Relaxed structures: R-3m NaYS2(0001) on R-3m NaErS2(0001)

2 cells of NaYS2(0001) on 2 of NaErS2(0001), with [11-20] along [11-20]; the film is strained by −1.1% and −1.1% in the plane and +0.9% along its normal. The learned potential PET-MAD placed the film on the substrate, for up to three pairs of terminations. DFT then relaxed up to 6 Å on each side of the interface, with the rest of the substrate held and the rest of the film rigid, and the same atoms of each slab alone.

The interface (6 Er, 12 Na, 24 S and 6 Y atoms), relaxed in r2SCAN+rVV10:
48
Lattice="-1.957 3.3896 0 -5.871 -3.3896 0 0 0 53.76" pbc="T T F"
Na -3.941 -0.015 7.447
S -1.964 -1.134 8.813
S -5.87 -1.127 8.867
Er -1.943 1.136 10.347
Er -3.937 -2.271 10.397
S -3.897 0.012 11.899
S -0.02 -0.01 11.903
Na -5.871 -1.13 13.682
Na -1.957 -1.13 13.682
S -3.914 -2.26 15.458
S -1.957 1.13 15.458
Er -3.914 0 16.955
Er 0 0 16.955
S -5.871 -1.13 18.452
S -1.957 -1.13 18.452
Na -3.914 -2.26 20.228
Na -1.957 1.13 20.228
S -3.914 0.001 22.023
S 0 0.001 22.024
Er -5.871 -1.131 23.522
Er -1.957 -1.13 23.521
S -3.915 -2.26 25.02
S -1.958 1.13 25.02
Na -3.913 0 26.812
Na -0.003 0.003 26.811
S -5.872 -1.128 28.596
S -1.958 -1.128 28.596
Y -3.915 -2.258 30.129
Y -1.958 1.131 30.13
S -3.916 0.001 31.662
S -0.002 0.001 31.662
Na -5.872 -1.129 33.444
Na -1.958 -1.129 33.444
S -3.915 -2.26 35.218
S -1.958 1.129 35.218
Y -3.914 0.001 36.752
Y 0 0.001 36.752
S -5.872 -1.129 38.285
S -1.958 -1.129 38.285
Na -3.915 -2.259 40.058
Na -1.958 1.131 40.058
S -3.897 0.011 41.839
S -0.021 -0.01 41.844
Y -5.854 -1.119 43.342
Y -1.978 -1.142 43.397
S -3.921 -2.26 44.877
S -1.949 1.137 44.929
Na -5.846 -3.374 46.295

The strained slab of R-3m NaYS2(0001) alone (6 Na, 12 S and 6 Y atoms), relaxed in r2SCAN+rVV10:
24
Lattice="-1.957 3.3896 0 -5.871 -3.3896 0 0 0 33.6" pbc="T T F"
Na -0.028 -0.015 7.257
S -5.88 -1.134 8.624
S -1.953 -1.124 8.678
Y -5.854 1.139 10.156
Y -1.976 1.119 10.212
S -5.853 -3.376 11.711
S -3.934 -0.009 11.715
Na -5.872 -1.129 13.492
Na -1.958 -1.129 13.492
S -3.915 -2.26 15.265
S -1.958 1.13 15.265
Y -3.914 0.002 16.799
Y 0 0.002 16.799
S -5.872 -1.128 18.333
S -1.958 -1.128 18.333
Na -3.915 -2.259 20.105
Na -1.958 1.131 20.105
S -3.897 0.012 21.886
S -0.021 -0.01 21.891
Y -5.854 -1.119 23.389
Y -1.978 -1.141 23.445
S -3.921 -2.259 24.925
S -1.949 1.138 24.977
Na -5.846 -3.373 26.343
